Relaxed structures from a DFT study of a vacancy of Al paired with O in place of N at the 180° domain wall on (21-30) in wurtzite AlN

They can include metastable forms and reference structures, such as a clean host or a free molecule. Learned potentials proposed many of the starting structures, and made any amorphous part.

The defect with the wall at one place (Al107N107O, charge -2), relaxed in r2SCAN+rVV10:
215
Lattice="9.9454 0 0 0 8.2116 0 -0.0002 2.931 27.5021" pbc="T T T"
N 2.649 0.242 0.378
N 7.621 0.242 0.378
Al 4.563 0.256 0.38
Al 9.535 0.256 0.38
N 0.161 1.988 0.719
Al 2.075 1.973 0.718
N 5.133 1.988 0.718
Al 7.048 1.973 0.717
N 2.641 5.528 1.398
Al 4.561 5.532 1.406
N 7.614 5.528 1.398
Al 9.534 5.533 1.407
N 0.171 7.282 1.713
Al 2.058 7.274 1.702
N 5.143 7.282 1.713
Al 7.03 7.274 1.702
N 2.652 2.591 2.39
Al 4.543 2.59 2.386
N 7.625 2.591 2.39
Al 9.515 2.59 2.386
N 0.165 4.344 2.729
Al 2.057 4.348 2.724
N 5.138 4.344 2.729
Al 7.03 4.348 2.724
N 2.644 7.867 3.4
Al 4.541 7.87 3.409
N 7.617 7.867 3.399
Al 9.514 7.87 3.409
N 0.158 1.417 3.738
Al 2.056 1.414 3.747
N 5.13 1.416 3.74
Al 7.028 1.414 3.746
N 2.643 4.931 4.416
Al 4.539 4.931 4.427
N 7.615 4.931 4.416
Al 9.512 4.932 4.426
N 0.156 6.692 4.75
Al 2.055 6.692 4.76
N 5.128 6.692 4.752
Al 7.027 6.692 4.759
N 2.641 2 5.43
Al 4.538 2 5.441
N 7.613 2 5.43
Al 9.511 2 5.439
N 0.154 3.759 5.767
Al 2.052 3.76 5.78
N 5.127 3.759 5.769
Al 7.025 3.759 5.78
N 2.639 7.278 6.443
N 7.612 7.277 6.442
Al 4.537 7.277 6.458
Al 9.51 7.278 6.456
N 0.153 0.825 6.775
Al 2.05 0.825 6.797
N 5.125 0.825 6.779
Al 7.022 0.825 6.796
N 2.639 4.345 7.459
Al 4.536 4.344 7.477
N 7.611 4.345 7.458
Al 9.509 4.345 7.476
N 0.153 6.104 7.791
Al 2.051 6.104 7.815
N 5.124 6.104 7.796
Al 7.022 6.104 7.813
N 2.639 1.411 8.472
Al 4.537 1.41 8.492
N 7.609 1.411 8.47
Al 9.506 1.412 8.484
N 0.152 3.168 8.805
Al 2.049 3.17 8.832
N 5.125 3.169 8.809
Al 7.022 3.17 8.832
N 2.638 6.691 9.49
Al 4.537 6.691 9.514
N 7.611 6.689 9.484
Al 9.509 6.689 9.506
N 0.147 8.453 9.81
Al 2.042 8.45 9.849
N 5.128 8.45 9.822
Al 7.028 8.448 9.853
Al 9.508 3.747 10.526
N 2.642 3.757 10.499
Al 4.54 3.752 10.529
N 7.611 3.753 10.502
N 0.148 5.503 10.826
N 5.129 5.51 10.838
Al 2.044 5.513 10.866
Al 7.028 5.516 10.867
N 2.632 9.042 11.517
Al 4.529 9.036 11.541
N 7.632 9.028 11.521
Al 9.515 9.045 11.54
N 0.159 2.576 11.853
Al 2.052 2.589 11.886
N 5.133 2.579 11.855
Al 7.031 2.578 11.89
N 2.633 6.092 12.536
N 7.629 6.118 12.525
Al 9.511 6.111 12.548
Al 4.528 6.101 12.554
O 0.277 7.772 12.589
N 5.096 7.849 12.84
Al 2.076 7.858 12.903
Al 7.011 7.87 12.92
N 2.661 3.173 13.542
N 7.615 3.194 13.541
Al 4.542 3.171 13.587
Al 9.513 3.167 13.601
Al 2.038 4.912 13.921
N 5.142 4.936 13.885
Al 7.034 4.937 13.913
N 0.155 4.969 13.866
N 7.428 8.438 14.55
N 2.669 8.44 14.566
Al 4.603 8.459 14.601
Al 1.99 1.965 14.879
N 5.122 2.019 14.897
Al 7.116 1.952 14.887
N 0.17 2.132 14.903
N 2.663 5.522 15.561
N 7.596 5.507 15.584
Al 4.564 5.553 15.577
Al 9.526 5.556 15.585
Al 1.994 7.258 15.895
N 5.129 7.261 15.942
Al 7.114 7.288 15.886
N 0.179 7.154 16.041
Al 0.244 2.581 16.642
N 2.191 2.577 16.688
Al 5.234 2.598 16.657
N 7.138 2.579 16.683
Al 2.739 4.31 16.988
N 4.662 4.331 17.018
Al 7.721 4.303 17.005
N 9.609 4.303 17.04
Al 0.257 7.86 17.678
N 2.205 7.888 17.71
Al 5.237 7.868 17.683
N 7.15 7.868 17.711
Al 2.773 9.618 17.985
N 4.664 9.625 18.018
Al 7.751 9.608 17.977
N 9.626 9.618 18.033
Al 0.274 4.95 18.65
N 2.17 4.942 18.687
Al 5.25 4.937 18.666
N 7.136 4.936 18.699
Al 2.763 6.701 18.996
N 4.657 6.686 19.043
Al 7.743 6.692 19.008
N 9.624 6.689 19.072
Al 0.281 10.217 19.683
N 2.179 10.219 19.716
Al 5.257 10.216 19.685
N 7.151 10.215 19.71
Al 2.76 3.764 20.018
N 4.66 3.762 20.047
Al 7.745 3.759 20.021
N 9.639 3.766 20.051
Al 0.282 7.282 20.716
N 2.179 7.28 20.733
Al 5.253 7.279 20.706
N 7.146 7.28 20.734
Al 2.765 9.041 21.037
Al 7.741 9.04 21.037
N 4.664 9.04 21.064
N 9.638 9.043 21.072
Al 5.253 4.347 21.716
N 7.15 4.348 21.74
Al 0.28 4.35 21.717
N 2.178 4.351 21.74
Al 2.767 6.108 22.058
N 4.664 6.105 22.082
Al 7.741 6.107 22.059
N 9.637 6.106 22.091
Al 0.281 9.629 22.74
Al 5.253 9.626 22.737
N 2.18 9.628 22.759
N 7.151 9.627 22.758
Al 2.768 3.176 23.069
N 4.665 3.175 23.092
Al 7.742 3.175 23.07
N 9.638 3.177 23.096
Al 0.282 6.694 23.758
N 2.179 6.691 23.774
Al 5.254 6.693 23.753
N 7.151 6.691 23.774
Al 2.769 8.449 24.089
Al 7.742 8.449 24.088
N 4.666 8.451 24.111
N 9.638 8.453 24.114
Al 0.282 3.76 24.775
N 2.174 3.764 24.781
Al 5.255 3.759 24.773
N 7.146 3.764 24.781
Al 2.77 5.517 25.114
N 4.66 5.515 25.122
Al 7.742 5.517 25.114
N 9.632 5.516 25.125
Al 0.283 9.045 25.797
N 2.17 9.038 25.798
Al 5.256 9.044 25.795
N 7.143 9.038 25.798
Al 2.753 10.787 26.092
N 4.673 10.791 26.112
Al 7.726 10.787 26.092
N 9.646 10.791 26.113
Al 0.267 6.135 26.784
N 2.183 6.119 26.794
Al 5.24 6.135 26.782
N 7.154 6.119 26.794
Al 2.753 7.852 27.119
N 4.667 7.865 27.133
Al 7.725 7.852 27.118
N 9.64 7.866 27.134

The defect with the wall at one place (Al107N107O, charge -2), relaxed in r2SCAN+rVV10:
215
Lattice="9.9454 0 0 0 8.2116 0 -0.0002 2.931 27.5021" pbc="T T T"
N 2.647 0.242 0.378
N 7.619 0.242 0.378
Al 4.561 0.255 0.379
Al 9.534 0.256 0.381
N 0.159 1.988 0.718
Al 2.074 1.973 0.717
N 5.131 1.988 0.717
Al 7.046 1.973 0.717
N 2.641 5.528 1.398
Al 4.561 5.532 1.406
N 7.613 5.528 1.398
Al 9.533 5.532 1.407
N 0.17 7.282 1.713
Al 2.057 7.274 1.703
N 5.143 7.282 1.713
Al 7.029 7.275 1.703
N 2.652 2.591 2.39
Al 4.543 2.59 2.386
N 7.625 2.591 2.389
Al 9.515 2.59 2.386
N 0.165 4.344 2.729
Al 2.057 4.348 2.725
N 5.138 4.344 2.729
Al 7.03 4.348 2.725
N 2.645 7.867 3.4
Al 4.542 7.87 3.41
N 7.618 7.867 3.4
Al 9.515 7.87 3.409
N 0.159 1.417 3.738
Al 2.057 1.414 3.747
N 5.131 1.417 3.739
Al 7.029 1.414 3.746
N 2.644 4.931 4.417
Al 4.541 4.932 4.428
N 7.617 4.931 4.417
Al 9.514 4.932 4.428
N 0.157 6.692 4.751
Al 2.056 6.692 4.761
N 5.13 6.692 4.752
Al 7.029 6.692 4.76
N 2.643 2.001 5.43
Al 4.541 2 5.441
N 7.615 2 5.43
Al 9.513 2.001 5.439
N 0.156 3.759 5.768
Al 2.054 3.76 5.781
N 5.129 3.759 5.769
Al 7.027 3.76 5.781
N 2.642 7.278 6.444
N 7.615 7.277 6.443
Al 4.54 7.277 6.459
Al 9.513 7.278 6.457
N 0.156 0.826 6.776
Al 2.054 0.826 6.797
N 5.128 0.825 6.779
Al 7.025 0.826 6.797
N 2.642 4.345 7.46
Al 4.539 4.345 7.479
N 7.615 4.345 7.46
Al 9.513 4.345 7.478
N 0.157 6.104 7.793
Al 2.054 6.105 7.817
N 5.128 6.104 7.797
Al 7.026 6.104 7.815
N 2.643 1.411 8.472
Al 4.541 1.411 8.492
N 7.614 1.412 8.471
Al 9.511 1.413 8.485
N 0.157 3.169 8.807
Al 2.054 3.17 8.834
N 5.13 3.17 8.81
Al 7.027 3.17 8.835
N 2.643 6.692 9.492
Al 4.542 6.691 9.516
N 7.616 6.689 9.486
Al 9.514 6.689 9.508
N 0.152 8.453 9.809
Al 2.047 8.451 9.85
N 5.133 8.451 9.821
Al 7.033 8.448 9.853
Al 9.515 3.748 10.53
N 2.647 3.758 10.502
Al 4.546 3.753 10.53
N 7.618 3.754 10.504
N 0.154 5.505 10.83
N 5.135 5.511 10.841
Al 2.049 5.515 10.87
Al 7.034 5.517 10.87
N 2.638 9.043 11.515
Al 4.533 9.037 11.538
N 7.64 9.028 11.519
Al 9.522 9.043 11.538
N 0.165 2.574 11.856
Al 2.06 2.588 11.891
N 5.143 2.578 11.854
Al 7.042 2.577 11.894
N 2.638 6.098 12.54
N 7.636 6.122 12.528
Al 4.534 6.101 12.559
Al 9.52 6.111 12.556
O 0.282 7.776 12.592
N 5.101 7.851 12.834
Al 2.083 7.866 12.907
Al 7.015 7.874 12.917
N 2.673 3.173 13.541
N 7.62 3.187 13.548
Al 4.553 3.177 13.577
Al 9.528 3.162 13.604
Al 2.045 4.911 13.913
N 5.143 4.942 13.893
Al 7.043 4.938 13.909
N 0.159 4.968 13.871
N 2.68 8.443 14.567
Al 4.621 8.448 14.596
N 7.403 8.45 14.551
Al 2.016 1.979 14.925
N 5.134 2.029 14.919
Al 7.064 1.961 14.913
N 0.229 2.157 14.926
N 2.658 5.5 15.589
Al 4.537 5.528 15.613
N 7.624 5.496 15.597
Al 9.52 5.531 15.62
N 5.122 7.247 15.938
Al 1.988 7.265 15.882
Al 7.117 7.287 15.881
N 0.167 7.158 16.025
Al 9.536 2.566 16.546
N 2.666 2.603 16.604
Al 4.564 2.62 16.583
N 7.602 2.585 16.605
Al 2.028 4.318 16.902
N 5.141 4.346 16.943
Al 7.059 4.32 16.918
N 0.123 4.305 16.973
Al 0.251 7.859 17.665
N 2.192 7.884 17.702
Al 5.233 7.868 17.673
N 7.14 7.858 17.707
Al 2.753 9.6 18.011
N 4.673 9.609 18.034
Al 7.726 9.585 18.011
N 9.625 9.595 18.048
N 2.172 4.947 18.708
Al 5.234 4.946 18.7
N 7.15 4.939 18.721
Al 0.247 4.954 18.697
Al 2.758 6.694 18.987
N 4.648 6.689 19.039
Al 7.741 6.686 19.005
N 9.616 6.693 19.071
Al 0.275 10.214 19.674
N 2.168 10.223 19.711
Al 5.252 10.214 19.678
N 7.14 10.215 19.714
Al 2.757 3.768 20.009
N 4.651 3.757 20.047
Al 7.74 3.757 20.017
N 9.627 3.756 20.057
Al 0.278 7.286 20.714
N 2.175 7.284 20.727
Al 5.246 7.284 20.704
N 7.14 7.283 20.732
Al 2.76 9.042 21.036
Al 7.737 9.039 21.041
N 4.658 9.043 21.064
N 9.633 9.045 21.072
Al 0.276 4.348 21.721
N 2.174 4.349 21.738
Al 5.248 4.346 21.717
N 7.145 4.346 21.74
Al 2.761 6.108 22.053
N 4.659 6.105 22.078
Al 7.735 6.106 22.055
N 9.633 6.105 22.088
Al 0.276 9.629 22.74
Al 5.248 9.626 22.736
N 2.175 9.629 22.758
N 7.146 9.627 22.759
Al 2.764 3.177 23.068
N 4.66 3.175 23.092
Al 7.737 3.175 23.07
N 9.633 3.177 23.097
Al 0.278 6.694 23.756
N 2.175 6.691 23.771
Al 5.25 6.693 23.75
N 7.147 6.69 23.771
Al 2.765 8.449 24.087
Al 7.738 8.448 24.088
N 4.662 8.451 24.11
N 9.635 8.452 24.113
Al 0.279 3.76 24.776
N 2.17 3.764 24.781
Al 5.251 3.759 24.773
N 7.142 3.764 24.782
Al 2.766 5.517 25.112
N 4.657 5.515 25.12
Al 7.739 5.517 25.112
N 9.629 5.516 25.124
Al 0.281 9.045 25.797
N 2.168 9.037 25.797
Al 5.253 9.044 25.794
N 7.14 9.037 25.798
Al 2.751 10.787 26.092
N 4.671 10.79 26.111
Al 7.723 10.787 26.092
N 9.644 10.791 26.113
Al 0.265 6.135 26.784
N 2.18 6.119 26.793
Al 5.237 6.135 26.781
N 7.152 6.12 26.793
Al 2.751 7.852 27.118
N 4.665 7.865 27.132
Al 7.723 7.852 27.119
N 9.638 7.865 27.134
